Relaxed point defects in CdSc2Te4 (Fd-3m)

Each is one defect in a periodic cell, named by the atoms that it adds and removes. Nearby atoms may have rearranged, and its site needn't be the most stable one. Unless it was free, the lattice is the bulk crystal's, which may come from another functional.

One interstitial Cd atom (Cd9Sc16Te32, charge +2), relaxed in r2SCAN+rVV10:
57
Lattice="0 0 12.098 0 -12.098 0 12.098 0 0" pbc="T T T"
Te 8.974 -12.016 0.112
Te 6.17 -9.141 0.098
Te 2.891 -5.965 0.083
Te 0.002 -3.139 0.093
Cd 1.495 -10.61 1.495
Cd 7.878 -4.55 1.492
Cd 4.838 -4.485 1.556
Te 6.16 -12.059 2.886
Te 8.977 -9.17 2.902
Te 0.01 -5.957 2.909
Sc 9.091 -12.047 3.031
Sc 6.058 -9.184 3.009
Te 2.853 -3.083 2.964
Sc 12.003 -3.025 3.026
Te 3.138 -9.021 3.119
Sc 2.833 -6.195 3.14
Te 12.006 -0.114 3.124
Te 6.158 -6.239 3.187
Te 9.146 -2.858 3.191
Cd 10.568 -7.611 4.583
Cd 4.531 -1.465 4.58
Te 5.967 -8.976 5.924
Te 12.005 -2.925 5.936
Te 9.176 -0.107 5.942
Te 3.155 -6.155 5.968
Sc 12.086 0 6.049
Te 0.133 -9.185 6.14
Sc 3.049 -9.088 6.057
Sc 6.068 -6.069 6.137
Te 8.976 -5.937 6.131
Te 6.159 -3.16 6.085
Sc 9.09 -3.019 6.099
Te 2.907 -11.99 6.156
Cd 7.579 -10.594 7.549
Cd 1.493 -4.552 7.537
Te 0.134 -12.006 8.962
Te 2.927 -9.185 8.962
Sc 9.107 -6.072 9.01
Te 6.172 -5.949 9.005
Te 8.979 -3.148 8.976
Sc 6.058 -3.038 8.96
Sc 3.049 -12.09 9.058
Sc 0 -9.091 9.056
Te 3.138 -2.93 9.125
Te 9.186 -8.986 9.162
Te 12.024 -6.165 9.178
Te 5.967 -0.122 9.167
Cd 10.564 -1.462 10.533
Cd 4.53 -7.588 10.556
Te 9.182 -6.23 11.917
Te 6.162 -2.859 11.903
Te 12.024 -8.969 11.982
Sc 2.822 -2.91 11.951
Te 3.156 -0.082 11.99
Sc 6.067 -12.008 12.075
Sc 9.106 -9.137 12.077
Sc 12.032 -6.072 12.076
